Relaxed point defects in Ca2SeS (R-3m)

Each is one defect in a periodic cell, named by the atoms that it adds and removes. Nearby atoms may have rearranged, and its site needn't be the most stable one. Unless it was free, the lattice is the bulk crystal's, which may come from another functional.

One S vacancy (Ca24S11Se12, charge +2), loosely relaxed in r2SCAN+rVV10:
47
Lattice="-8.1868 2.3633 -6.6908 -2.0467 -8.2716 -6.6908 -10.2335 1.1817 6.6908" pbc="T T T"
S -10.233 -3.546 -10.04
Ca -10.231 -5.904 -8.411
Ca -6.165 -5.896 -8.435
Ca -12.257 -2.352 -8.434
Ca -8.195 -2.388 -8.435
Se -16.405 -4.713 -6.752
Se -4.166 -4.706 -6.651
Se -6.161 -1.247 -6.652
Se -10.215 -1.11 -6.738
Se -12.252 -4.733 -6.635
Se -8.226 -4.747 -6.622
Se -14.257 -1.138 -6.647
Ca -8.017 -7.189 -5.078
Ca -10.234 -3.343 -5.08
Ca -4.068 -7.094 -4.956
Ca -18.424 -3.542 -4.978
Ca -14.33 -3.543 -4.965
Ca -8.185 0.029 -4.951
Ca -6.168 -3.56 -4.91
Ca -12.243 0.024 -4.935
S -14.28 -5.891 -3.375
S -16.39 -2.368 -3.36
S -12.259 -2.399 -3.35
S -6.141 1.187 -3.35
S -6.187 -5.921 -3.323
S -8.221 -2.396 -3.324
S -4.095 -2.36 -3.349
S -14.348 1.219 -3.349
S -10.222 1.196 -3.337
Ca -14.363 -1.203 -1.762
Ca -2.02 -1.161 -1.789
Ca -10.232 -1.179 -1.735
Ca -6.122 -1.161 -1.741
Ca -12.283 2.368 -1.731
Ca -12.457 -4.621 -1.615
Ca -8.016 -4.627 -1.593
Ca -16.372 2.17 -1.622
Se -12.24 -7.066 -0.076
Se -10.239 -3.572 -0.064
Se -12.349 -0.039 -0.052
Se -4.025 -0.014 -0.046
Se -8.183 0.034 0.056
Ca -10.405 1.086 1.588
Ca -12.302 -2.38 1.733
Ca -8.188 -2.36 1.724
Ca -14.349 1.177 1.734
S -10.2 -1.147 3.316

One S vacancy (Ca24S11Se12, charge +1, atomic moments summing to 0.2 μB), loosely relaxed in r2SCAN+rVV10:
47
Lattice="-8.1868 2.3633 -6.6908 -2.0467 -8.2716 -6.6908 -10.2335 1.1817 6.6908" pbc="T T T"
S -10.235 -3.543 -10.04
Ca -10.232 -5.904 -8.419
Ca -6.154 -5.9 -8.431
Ca -12.268 -2.357 -8.429
Ca -8.189 -2.376 -8.431
Se -16.389 -4.719 -6.724
Se -12.266 -4.729 -6.665
Se -8.205 -4.734 -6.658
Se -4.115 -4.724 -6.683
Se -14.306 -1.166 -6.682
Se -10.224 -1.16 -6.706
Se -6.151 -1.197 -6.683
Ca -8.119 -7.129 -5.003
Ca -4.081 -7.093 -4.958
Ca -18.424 -3.543 -4.97
Ca -14.331 -3.543 -4.966
Ca -10.236 -3.46 -5.004
Ca -12.267 0.011 -4.952
Ca -8.187 0.018 -4.958
Ca -6.149 -3.547 -4.943
S -14.308 -5.898 -3.36
S -16.381 -2.364 -3.354
S -6.159 -5.912 -3.337
S -12.273 -2.376 -3.349
S -8.203 -2.374 -3.338
S -4.094 -2.361 -3.349
S -14.336 1.198 -3.349
S -10.229 1.188 -3.344
S -6.141 1.185 -3.35
Ca -2.04 -1.174 -1.755
Ca -12.349 -4.682 -1.694
Ca -8.116 -4.683 -1.681
Ca -14.342 -1.188 -1.746
Ca -10.232 -1.176 -1.733
Ca -6.131 -1.169 -1.739
Ca -16.372 2.285 -1.694
Ca -12.278 2.368 -1.733
Se -12.264 -7.078 -0.04
Se -10.237 -3.557 -0.034
Se -12.303 -0.01 -0.016
Se -8.184 0.018 0.026
Se -4.074 0.002 -0.014
Ca -12.289 -2.371 1.731
Ca -8.191 -2.362 1.726
Ca -10.305 1.143 1.674
Ca -14.34 1.182 1.732
S -10.219 -1.166 3.332

One Se vacancy (Ca24S12Se11, charge +2), loosely relaxed in r2SCAN+rVV10:
47
Lattice="-8.1868 2.3633 -6.6908 -2.0467 -8.2716 -6.6908 -10.2335 1.1817 6.6908" pbc="T T T"
S -10.234 -3.578 -10.077
Ca -10.235 -5.913 -8.423
Ca -6.125 -5.914 -8.418
Ca -12.287 -2.366 -8.405
Ca -8.18 -2.352 -8.418
Se -16.457 -4.738 -6.677
Se -12.283 -4.722 -6.694
Se -8.184 -4.729 -6.705
Se -10.181 -1.114 -6.71
Ca -8.188 -7.087 -4.983
Ca -10.229 -3.553 -4.984
Ca -6.156 -3.558 -4.98
Ca -14.322 -3.539 -4.984
Ca -12.26 0.009 -4.99
Ca -4.224 -7.013 -4.832
Ca -18.287 -3.472 -4.818
Ca -8.184 -0.157 -4.831
S -4.136 -2.392 -3.382
S -12.268 -2.323 -3.38
S -14.283 1.168 -3.38
S -10.199 1.199 -3.394
S -6.166 1.191 -3.387
S -14.297 -5.923 -3.31
S -10.264 -5.93 -3.304
S -6.18 -5.9 -3.317
S -8.195 -2.409 -3.317
S -16.328 -2.34 -3.316
Ca -12.28 -4.576 -1.865
Ca -2.177 -1.26 -1.881
Ca -16.239 2.282 -1.865
Ca -8.203 -4.741 -1.707
Ca -14.308 -1.173 -1.717
Ca -10.234 -1.179 -1.714
Ca -6.141 -1.193 -1.714
Ca -12.276 2.355 -1.714
Se -14.29 -3.608 -0.004
Se -10.282 -3.618 0.013
Se -6.138 -3.547 -0.003
Se -12.278 -0.003 0.008
Se -8.18 -0.01 -0.004
Se -4.005 0.007 -0.02
Se -16.407 0.058 -0.002
Ca -12.283 -2.38 1.721
Ca -8.176 -2.366 1.708
Ca -14.338 1.182 1.721
Ca -10.228 1.182 1.726
S -10.229 -1.153 3.38

One Se vacancy (Ca24S12Se11, charge +1, atomic moments summing to 0.2 μB), relaxed in r2SCAN+rVV10:
47
Lattice="-8.1868 2.3633 -6.6908 -2.0467 -8.2716 -6.6908 -10.2335 1.1817 6.6908" pbc="T T T"
S -10.234 -3.563 -10.06
Ca -10.232 -5.912 -8.421
Ca -6.137 -5.913 -8.421
Ca -12.281 -2.364 -8.416
Ca -8.185 -2.364 -8.422
Se -16.416 -4.731 -6.688
Se -12.281 -4.725 -6.694
Se -8.184 -4.728 -6.696
Se -10.208 -1.146 -6.7
Ca -8.184 -7.089 -4.972
Ca -14.325 -3.544 -4.973
Ca -10.229 -3.548 -4.973
Ca -6.143 -3.55 -4.967
Ca -12.278 -0.002 -4.965
Ca -4.128 -7.07 -4.923
Ca -18.381 -3.526 -4.912
Ca -8.184 -0.046 -4.922
S -12.275 -2.368 -3.351
S -4.095 -2.368 -3.353
S -14.325 1.183 -3.352
S -10.217 1.187 -3.37
S -6.152 1.184 -3.37
S -14.311 -5.915 -3.328
S -10.246 -5.918 -3.326
S -6.139 -5.916 -3.346
S -16.368 -2.364 -3.344
S -8.189 -2.364 -3.345
Ca -12.279 -4.686 -1.775
Ca -2.083 -1.205 -1.785
Ca -16.335 2.339 -1.775
Ca -8.184 -4.729 -1.731
Ca -14.32 -1.182 -1.729
Ca -10.235 -1.183 -1.725
Ca -6.137 -1.187 -1.725
Ca -12.279 2.357 -1.725
Se -14.309 -3.576 -0.003
Se -10.255 -3.586 0.002
Se -6.138 -3.547 -0.003
Se -16.388 0.026 -0.003
Se -12.279 -0.003 -0.001
Se -8.182 -0.008 -0.004
Se -4.048 -0.001 -0.009
Ca -12.277 -2.369 1.724
Ca -8.183 -2.367 1.718
Ca -14.326 1.181 1.724
Ca -10.23 1.18 1.725
S -10.229 -1.169 3.364

One interstitial Se atom (Ca24S12Se13, charge -1, atomic moments summing to 0.5 μB), loosely relaxed in r2SCAN+rVV10:
49
Lattice="-8.1868 2.3633 -6.6908 -2.0467 -8.2716 -6.6908 -10.2335 1.1817 6.6908" pbc="T T T"
S -10.246 -3.616 -9.929
Ca -10.264 -5.932 -8.364
Ca -6.159 -5.913 -8.333
Ca -12.295 -2.366 -8.32
Ca -8.197 -2.382 -8.331
Se -12.288 -4.765 -6.649
Se -16.364 -4.737 -6.643
Se -8.186 -4.729 -6.64
Se -4.084 -4.696 -6.636
Se -14.335 -1.188 -6.589
Se -10.245 -1.156 -6.645
Se -6.105 -1.191 -6.635
Ca -8.172 -7.079 -4.952
Ca -4.075 -7.095 -4.964
Ca -10.215 -3.539 -4.951
Ca -8.179 0.015 -4.963
Ca -18.462 -3.574 -4.943
Ca -14.336 -3.597 -4.922
Ca -6.104 -3.524 -4.923
Ca -12.285 -0.004 -4.807
S -6.126 -5.843 -3.355
S -12.273 -2.498 -3.437
S -16.486 -2.431 -3.361
S -8.127 -2.382 -3.351
S -10.123 1.245 -3.425
S -14.44 1.254 -3.442
S -10.11 -5.839 -3.229
S -4.216 -2.437 -3.16
S -6.199 1.198 -3.243
S -14.33 -5.758 -3.148
Ca -14.526 -1.299 -1.864
Ca -10.091 -1.262 -1.821
Ca -2.039 -1.18 -1.805
Ca -12.276 2.537 -1.829
Ca -12.265 -4.676 -1.671
Ca -16.319 2.347 -1.672
Ca -8.142 -4.701 -1.65
Ca -6.148 -1.196 -1.63
Se -12.339 -0.022 -1.164
Se -12.274 -7.089 -0.009
Se -10.238 -3.536 0.049
Se -8.223 0.008 0.042
Se -4.075 -0.025 0.046
Se -12.219 0.018 1.336
Ca -8.237 -2.348 1.769
Ca -12.284 -2.556 1.918
Ca -14.479 1.265 1.911
Ca -10.015 1.306 1.963
S -10.103 -1.266 3.547

One interstitial Ca atom (Ca25S12Se12, charge +2), relaxed in r2SCAN+rVV10:
49
Lattice="-8.1868 2.3633 -6.6908 -2.0467 -8.2716 -6.6908 -10.2335 1.1817 6.6908" pbc="T T T"
S -10.229 -3.598 -10.007
Ca -10.288 -5.944 -8.415
Ca -6.171 -5.899 -8.406
Ca -12.278 -2.406 -8.395
Ca -8.191 -2.399 -8.406
Se -12.299 -4.753 -6.695
Se -8.247 -4.764 -6.72
Se -4.083 -4.817 -6.711
Se -20.45 -4.719 -6.688
Se -16.368 -4.688 -6.716
Se -10.217 -1.191 -6.714
Se -6.21 -1.133 -6.709
Ca -8.209 -7.13 -4.989
Ca -18.444 -3.561 -4.972
Ca -10.278 -3.55 -4.987
Ca -14.296 -3.528 -5.009
Ca -12.25 0.014 -5.021
Ca -4.095 -7.146 -4.946
Ca -8.233 0.024 -4.945
Ca -6.486 -3.749 -4.835
S -10.205 -5.896 -3.356
S -16.402 -2.384 -3.392
S -12.26 -2.369 -3.382
S -14.319 1.199 -3.383
S -6.151 -5.958 -3.334
S -14.286 -5.855 -3.311
S -8.232 -2.352 -3.334
S -4.082 -2.365 -3.254
S -10.259 1.165 -3.348
S -6.179 1.207 -3.318
Ca -14.335 -1.187 -2.102
Ca -12.225 -4.739 -1.751
Ca -10.226 -1.189 -1.755
Ca -12.28 2.37 -1.756
Ca -8.18 -4.725 -1.724
Ca -6.17 -1.162 -1.706
Ca -1.999 -1.157 -1.699
Ca -16.355 2.412 -1.75
Se -10.196 -3.562 -0.025
Se -6.125 -3.539 -0.023
Se -12.201 0.045 -0.004
Se -8.215 -0.008 -0.004
Se -4.089 0.013 -0.023
Ca -14.324 -1.185 0.898
Ca -8.156 -2.35 1.682
Ca -10.185 1.206 1.767
Ca -11.936 -2.552 1.891
Ca -14.313 1.567 1.887
S -10.166 -1.176 3.38

S in place of one Ca atom (Ca23S13Se12, charge +2), relaxed in r2SCAN+rVV10:
48
Lattice="-8.1868 2.3633 -6.6908 -2.0467 -8.2716 -6.6908 -10.2335 1.1817 6.6908" pbc="T T T"
S -10.238 -3.512 -10.016
Ca -6.13 -5.969 -8.46
Ca -12.242 -2.307 -8.475
Ca -8.246 -2.304 -8.462
S -10.253 -5.911 -7.975
Se -12.031 -4.875 -6.896
Se -8.474 -4.88 -6.894
Se -16.319 -4.715 -6.689
Se -4.167 -4.734 -6.673
Se -10.243 -1.188 -6.666
Se -6.194 -1.222 -6.674
Ca -12.29 0.012 -4.963
Ca -8.143 -7.106 -4.873
Ca -4.069 -7.098 -4.905
Ca -18.463 -3.559 -4.909
Ca -14.438 -3.482 -4.875
Ca -10.236 -3.484 -4.874
Ca -6.048 -3.478 -4.863
Ca -8.192 0.046 -4.906
S -14.307 -5.878 -3.37
S -10.241 -5.902 -3.374
S -12.325 -2.386 -3.373
S -14.383 1.174 -3.369
S -6.153 -5.872 -3.347
S -16.41 -2.373 -3.29
S -8.175 -2.37 -3.346
S -4.054 -2.325 -3.339
S -10.254 1.182 -3.312
S -6.13 1.184 -3.319
Ca -10.303 -1.173 -1.8
Ca -6.083 -1.157 -1.783
Ca -12.317 2.323 -1.802
Ca -12.284 -4.714 -1.7
Ca -8.194 -4.717 -1.72
Ca -14.35 -1.185 -1.684
Ca -2.033 -1.16 -1.696
Ca -16.378 2.373 -1.698
Se -8.204 0.312 -0.207
Se -12.274 -7.072 0.01
Se -10.206 -3.482 0.004
Se -6.145 -3.535 0.001
Se -12.269 0.024 -0.006
Se -4.115 0.015 0.023
Ca -12.281 -2.357 1.714
Ca -14.337 1.201 1.716
Ca -8.198 -2.474 1.819
Ca -10.287 1.166 1.81
S -10.208 -1.159 3.319

S in place of one Ca atom (Ca23S13Se12, charge -2), loosely relaxed in r2SCAN+rVV10:
48
Lattice="-8.1868 2.3633 -6.6908 -2.0467 -8.2716 -6.6908 -10.2335 1.1817 6.6908" pbc="T T T"
S -10.563 -3.023 -10.004
S -9.782 -4.92 -9.654
Ca -6.239 -5.946 -8.385
Ca -8.288 -2.554 -8.402
Ca -12.433 -2.336 -8.23
Se -16.331 -4.79 -6.734
Se -4.094 -4.766 -6.687
Se -6.173 -1.228 -6.696
Se -8.179 2.329 -6.7
Se -12.305 -4.717 -6.636
Se -14.427 -1.173 -6.621
Se -10.235 -1.201 -6.637
Se -8.111 -4.741 -6.526
Ca -8.206 -7.116 -4.963
Ca -18.319 -3.678 -5.007
Ca -10.231 -3.597 -4.97
Ca -14.323 -3.598 -4.927
Ca -6.109 -3.572 -4.913
Ca -12.323 -0.044 -4.935
Ca -8.184 0.029 -4.86
Ca -3.983 -7.161 -4.803
S -10.373 1.046 -3.402
S -5.967 1.001 -3.424
S -14.328 -5.95 -3.318
S -10.24 -5.936 -3.304
S -6.147 -5.933 -3.297
S -16.376 -2.395 -3.339
S -12.293 -2.411 -3.306
S -8.178 -2.386 -3.303
S -4.083 -2.388 -3.307
S -14.348 1.15 -3.31
Ca -12.188 2.352 -1.753
Ca -12.303 -4.758 -1.715
Ca -8.202 -4.755 -1.727
Ca -14.352 -1.218 -1.726
Ca -10.186 -1.156 -1.731
Ca -2.054 -1.219 -1.702
Ca -6.167 -1.135 -1.689
Ca -16.383 2.305 -1.725
Se -12.267 0.022 -0.052
Se -10.252 -3.593 0.021
Se -8.194 -0.038 0.051
Se -4.068 -0.022 0.051
Ca -12.273 -2.234 1.618
Ca -14.296 1.112 1.718
Ca -10.196 1.196 1.704
Ca -8.238 -2.351 1.774
S -10.259 -1.196 3.368

S in place of one Ca atom (Ca23S13Se12, charge -4), loosely relaxed in r2SCAN+rVV10:
48
Lattice="-8.1868 2.3633 -6.6908 -2.0467 -8.2716 -6.6908 -10.2335 1.1817 6.6908" pbc="T T T"
Ca -12.084 -4.866 -11.341
S -10.184 -2.968 -10.065
S -10.28 -5.94 -9.736
Ca -6.137 -5.936 -8.359
Ca -12.212 -2.388 -8.403
Ca -8.211 -2.347 -8.36
Se -16.414 -4.716 -6.681
Se -4.073 -4.734 -6.659
Se -6.137 -1.157 -6.657
Se -12.326 -4.687 -6.639
Se -8.125 -4.691 -6.619
Se -10.221 -1.138 -6.622
Ca -8.193 -7.08 -5.005
Ca -10.231 -3.554 -5.007
Ca -12.463 -0.104 -5.044
Ca -14.366 -3.59 -4.946
Ca -6.12 -3.533 -4.935
Ca -8.208 0.237 -4.656
Ca -18.649 -3.676 -4.598
S -10.792 0.863 -3.385
S -5.611 0.939 -3.374
S -14.235 -5.929 -3.336
S -10.205 -5.89 -3.341
S -6.132 -5.903 -3.319
S -16.381 -2.368 -3.298
S -12.337 -2.447 -3.332
S -8.18 -2.356 -3.32
S -4.096 -2.366 -3.324
S -14.43 1.175 -3.333
Ca -12.28 -4.734 -1.704
Ca -8.21 -4.739 -1.73
Ca -14.338 -1.187 -1.723
Ca -10.205 -1.167 -1.74
Ca -2.051 -1.183 -1.72
Ca -6.128 -1.108 -1.714
Ca -16.381 2.367 -1.705
Ca -12.259 2.382 -1.741
Se -12.221 0.034 -0.062
Se -10.244 -3.582 0.008
Se -6.223 -3.591 -0.042
Se -8.174 -0.059 0.056
Se -4.052 -0.009 0.068
Ca -8.247 -2.375 1.746
Ca -12.265 -2.211 1.656
Ca -14.186 1.118 1.656
Ca -10.156 1.228 1.681
S -10.209 -1.09 3.353
Se -10.235 1.181 6.62

S in place of one Ca atom (Ca23S13Se12, charge +1, atomic moments summing to 0.6 μB), relaxed in r2SCAN+rVV10:
48
Lattice="-8.1868 2.3633 -6.6908 -2.0467 -8.2716 -6.6908 -10.2335 1.1817 6.6908" pbc="T T T"
S -10.235 -3.452 -10.078
Ca -6.149 -5.965 -8.487
Ca -12.225 -2.32 -8.506
Ca -8.252 -2.325 -8.487
S -10.254 -5.909 -7.42
Se -12.232 -4.781 -6.767
Se -16.326 -4.714 -6.721
Se -8.229 -4.745 -6.738
Se -4.158 -4.74 -6.701
Se -10.239 -1.195 -6.689
Se -6.195 -1.213 -6.702
Ca -12.296 0.004 -4.988
Ca -8.136 -7.1 -4.885
Ca -4.049 -7.107 -4.898
Ca -18.475 -3.565 -4.906
Ca -14.406 -3.503 -4.911
Ca -10.232 -3.481 -4.891
Ca -6.082 -3.5 -4.903
Ca -8.192 0.066 -4.898
S -14.314 -5.891 -3.361
S -10.239 -5.898 -3.387
S -12.328 -2.387 -3.37
S -4.065 -2.335 -3.363
S -10.326 1.143 -3.398
S -14.383 1.171 -3.37
S -6.069 1.152 -3.39
S -6.138 -5.886 -3.347
S -16.401 -2.366 -3.331
S -8.179 -2.354 -3.348
Ca -10.301 -1.151 -1.836
Ca -6.082 -1.137 -1.821
Ca -12.299 2.311 -1.83
Ca -12.291 -4.714 -1.711
Ca -8.185 -4.712 -1.733
Ca -14.359 -1.189 -1.705
Ca -2.044 -1.167 -1.712
Ca -16.379 2.367 -1.713
Se -8.216 0.123 -0.089
Se -12.275 -7.074 -0.012
Se -10.208 -3.485 -0.029
Se -6.145 -3.528 -0.024
Se -12.267 0.019 -0.024
Se -4.12 0.021 0.002
Ca -12.283 -2.365 1.693
Ca -14.34 1.199 1.691
Ca -8.202 -2.435 1.786
Ca -10.296 1.164 1.811
S -10.223 -1.157 3.327

S in place of one Ca atom (Ca23S13Se12, charge -1, atomic moments summing to 0.6 μB), relaxed in r2SCAN+rVV10:
48
Lattice="-8.1868 2.3633 -6.6908 -2.0467 -8.2716 -6.6908 -10.2335 1.1817 6.6908" pbc="T T T"
S -10.489 -3.409 -10.208
S -9.516 -4.787 -8.981
Ca -6.198 -5.947 -8.434
Ca -8.138 -2.396 -8.383
Ca -12.371 -2.395 -8.344
Se -4.104 -4.76 -6.658
Se -16.385 -4.745 -6.69
Se -12.322 -4.717 -6.652
Se -10.234 -1.233 -6.706
Se -6.135 -1.204 -6.673
Se -8.12 -4.75 -6.56
Se -8.204 2.341 -6.649
Ca -8.252 -7.154 -4.96
Ca -4.22 -7.212 -4.973
Ca -10.273 -3.589 -4.967
Ca -18.409 -3.618 -4.882
Ca -14.33 -3.582 -4.946
Ca -6.111 -3.539 -4.903
Ca -12.312 -0.053 -4.947
Ca -8.209 0.006 -4.888
S -6.015 1.026 -3.438
S -10.339 1.111 -3.421
S -14.318 -5.94 -3.311
S -10.257 -5.936 -3.315
S -6.188 -5.929 -3.342
S -16.346 -2.37 -3.334
S -12.289 -2.404 -3.313
S -8.208 -2.394 -3.338
S -4.074 -2.4 -3.324
S -14.349 1.154 -3.313
Ca -12.293 -4.752 -1.699
Ca -8.22 -4.752 -1.723
Ca -14.322 -1.205 -1.726
Ca -6.206 -1.163 -1.722
Ca -2.054 -1.214 -1.715
Ca -10.202 -1.14 -1.738
Ca -16.381 2.341 -1.704
Ca -12.218 2.356 -1.74
Se -10.25 -3.581 0.027
Se -6.188 -3.56 0.01
Se -12.27 0.007 -0.029
Se -8.203 -0.036 0.03
Se -4.145 -0.049 -0.021
Ca -8.206 -2.361 1.736
Ca -12.257 -2.263 1.668
Ca -14.278 1.147 1.719
Ca -10.205 1.197 1.691
S -10.248 -1.204 3.371

S in place of one Ca atom (Ca23S13Se12, charge -3, atomic moments summing to 0.6 μB), relaxed in r2SCAN+rVV10:
48
Lattice="-8.1868 2.3633 -6.6908 -2.0467 -8.2716 -6.6908 -10.2335 1.1817 6.6908" pbc="T T T"
S -10.157 -3.113 -10.075
S -10.565 -6.124 -9.672
Ca -6.132 -5.916 -8.362
Ca -12.208 -2.399 -8.404
Ca -8.193 -2.353 -8.364
Se -16.413 -4.706 -6.672
Se -4.062 -4.729 -6.653
Se -6.127 -1.152 -6.655
Se -12.323 -4.683 -6.627
Se -8.134 -4.695 -6.636
Se -10.214 -1.143 -6.639
Ca -8.19 -7.075 -5.002
Ca -10.225 -3.553 -5.004
Ca -12.431 -0.085 -5.044
Ca -14.356 -3.573 -4.941
Ca -6.123 -3.535 -4.937
Ca -8.181 0.149 -4.756
Ca -3.954 -7.167 -4.743
Ca -18.621 -3.66 -4.685
S -10.71 0.917 -3.393
S -5.719 1.036 -3.384
S -14.25 -5.919 -3.323
S -10.202 -5.888 -3.339
S -6.125 -5.902 -3.317
S -16.378 -2.366 -3.303
S -12.313 -2.412 -3.327
S -8.175 -2.35 -3.318
S -4.084 -2.356 -3.321
S -14.389 1.178 -3.327
Ca -12.268 -4.722 -1.711
Ca -8.201 -4.733 -1.725
Ca -14.325 -1.181 -1.716
Ca -10.19 -1.166 -1.715
Ca -2.042 -1.176 -1.717
Ca -6.136 -1.095 -1.713
Ca -16.366 2.373 -1.712
Ca -12.257 2.398 -1.712
Se -10.236 -3.584 0.017
Se -6.198 -3.577 -0.043
Se -12.233 0.028 -0.032
Se -8.17 -0.057 0.069
Se -4.05 0.001 0.054
Ca -12.249 -2.246 1.692
Ca -14.208 1.151 1.69
Ca -10.162 1.224 1.692
Ca -8.227 -2.375 1.751
S -10.208 -1.11 3.369
Se -10.228 1.186 6.644

Se in place of one Ca atom (Ca23S12Se13, charge +2), loosely relaxed in r2SCAN+rVV10:
48
Lattice="-8.1868 2.3633 -6.6908 -2.0467 -8.2716 -6.6908 -10.2335 1.1817 6.6908" pbc="T T T"
S -10.228 -3.679 -9.933
Ca -6.115 -5.93 -8.433
Ca -12.275 -2.337 -8.445
Ca -8.191 -2.331 -8.434
Se -10.238 -5.906 -8.312
Se -12.1 -4.839 -6.859
Se -8.378 -4.837 -6.857
Se -16.345 -4.732 -6.68
Se -4.118 -4.728 -6.673
Se -10.241 -1.183 -6.683
Se -6.154 -1.201 -6.673
Ca -4.087 -7.096 -4.96
Ca -18.429 -3.551 -4.957
Ca -12.299 -0.011 -4.983
Ca -8.189 0.011 -4.959
Ca -8.167 -7.1 -4.925
Ca -14.379 -3.515 -4.922
Ca -10.232 -3.521 -4.925
Ca -6.094 -3.518 -4.913
S -14.326 -5.892 -3.374
S -10.239 -5.91 -3.366
S -6.146 -5.892 -3.362
S -12.293 -2.371 -3.375
S -8.176 -2.375 -3.361
S -4.075 -2.353 -3.352
S -14.34 1.174 -3.375
S -16.383 -2.369 -3.331
S -10.117 1.25 -3.243
S -6.248 1.251 -3.247
Ca -10.259 -1.198 -1.768
Ca -6.116 -1.188 -1.755
Ca -12.309 2.352 -1.769
Ca -12.277 -4.728 -1.724
Ca -8.196 -4.732 -1.736
Ca -14.331 -1.184 -1.719
Ca -2.033 -1.172 -1.722
Ca -16.374 2.367 -1.725
Se -8.195 0.212 -0.166
Se -12.271 -7.084 -0.001
Se -10.225 -3.515 0.013
Se -6.146 -3.548 -0.002
Se -12.269 0.01 -0.015
Se -4.099 -0.005 0.009
Ca -12.277 -2.338 1.705
Ca -14.308 1.175 1.709
Ca -8.189 -2.421 1.769
Ca -10.255 1.17 1.765
S -10.222 -1.189 3.316

Se in place of one Ca atom (Ca23S12Se13, charge -4), relaxed in r2SCAN+rVV10:
48
Lattice="-8.1868 2.3633 -6.6908 -2.0467 -8.2716 -6.6908 -10.2335 1.1817 6.6908" pbc="T T T"
Ca -12.091 -4.855 -11.344
S -10.185 -2.968 -10.144
Se -10.282 -5.943 -9.462
Ca -6.177 -5.939 -8.368
Ca -12.199 -2.419 -8.421
Ca -8.231 -2.383 -8.371
Se -16.397 -4.719 -6.7
Se -4.084 -4.731 -6.674
Se -6.142 -1.171 -6.671
Se -12.341 -4.674 -6.585
Se -8.116 -4.683 -6.571
Se -10.222 -1.154 -6.642
Ca -12.489 -0.12 -5.083
Ca -8.189 -7.086 -4.99
Ca -10.235 -3.547 -4.988
Ca -14.38 -3.588 -4.935
Ca -6.106 -3.527 -4.921
Ca -8.203 0.226 -4.662
Ca -18.638 -3.669 -4.605
S -10.793 0.864 -3.483
S -5.609 0.938 -3.455
S -14.245 -5.932 -3.322
S -10.21 -5.895 -3.329
S -6.124 -5.908 -3.32
S -16.39 -2.375 -3.295
S -12.342 -2.439 -3.328
S -4.084 -2.357 -3.328
S -8.177 -2.347 -3.321
S -14.424 1.169 -3.328
Ca -10.174 -1.119 -1.76
Ca -12.203 2.386 -1.757
Ca -12.282 -4.729 -1.699
Ca -8.217 -4.743 -1.737
Ca -14.333 -1.183 -1.73
Ca -2.054 -1.184 -1.713
Ca -6.149 -1.075 -1.729
Ca -16.379 2.363 -1.698
Se -6.237 -3.6 -0.066
Se -12.2 0.045 -0.089
Se -10.239 -3.565 -0.011
Se -8.173 -0.079 0.111
Se -4.062 -0.005 0.053
Ca -12.261 -2.188 1.623
Ca -14.165 1.111 1.62
Ca -10.159 1.227 1.703
Ca -8.252 -2.389 1.759
S -10.216 -1.097 3.369
Se -10.236 1.182 6.663

Se in place of one Ca atom (Ca23S12Se13, charge -3, atomic moments summing to 0.6 μB), relaxed in r2SCAN+rVV10:
48
Lattice="-8.1868 2.3633 -6.6908 -2.0467 -8.2716 -6.6908 -10.2335 1.1817 6.6908" pbc="T T T"
S -10.149 -3.11 -10.102
Se -10.546 -6.153 -9.468
Ca -6.132 -5.917 -8.363
Ca -12.204 -2.409 -8.412
Ca -8.198 -2.356 -8.367
Se -16.404 -4.707 -6.681
Se -4.065 -4.732 -6.654
Se -6.13 -1.156 -6.659
Se -12.338 -4.672 -6.601
Se -8.13 -4.693 -6.628
Se -10.218 -1.149 -6.645
Ca -12.467 -0.103 -5.075
Ca -8.195 -7.079 -4.995
Ca -10.232 -3.557 -4.999
Ca -14.36 -3.568 -4.932
Ca -6.118 -3.533 -4.935
Ca -8.185 0.143 -4.775
Ca -3.952 -7.175 -4.747
Ca -18.591 -3.643 -4.712
S -10.756 0.908 -3.452
S -5.697 1.047 -3.414
S -14.248 -5.921 -3.319
S -10.205 -5.889 -3.329
S -6.117 -5.908 -3.327
S -16.381 -2.367 -3.299
S -12.313 -2.407 -3.324
S -4.087 -2.355 -3.321
S -8.177 -2.341 -3.33
S -14.39 1.176 -3.321
Ca -12.269 -4.718 -1.71
Ca -8.205 -4.733 -1.736
Ca -14.319 -1.178 -1.719
Ca -2.048 -1.177 -1.716
Ca -10.171 -1.133 -1.73
Ca -6.149 -1.075 -1.723
Ca -16.366 2.37 -1.711
Ca -12.237 2.4 -1.721
Se -6.214 -3.583 -0.064
Se -12.276 -7.085 -0.03
Se -10.233 -3.569 0.007
Se -12.216 0.036 -0.045
Se -4.057 0.003 0.049
Se -8.167 -0.079 0.106
Ca -12.251 -2.234 1.682
Ca -14.195 1.142 1.676
Ca -10.157 1.227 1.702
Ca -8.227 -2.383 1.764
S -10.214 -1.109 3.375
